Relaxed crystal structures

Cd3Se2S (Cmc21), relaxed in r2SCAN:
{"group": "Cmc2_1", "cell": {"a": 12.845, "b": 7.412, "c": 6.97}, "sites": [["Cd", "4a", 0, 0.343, 0.005], ["Cd", "8b", 0.1617, 0.8282, -0.0108], ["S", "4a", 0, 0.3369, 0.3711], ["Se", "8b", 0.165, 0.8316, 0.3706]]}
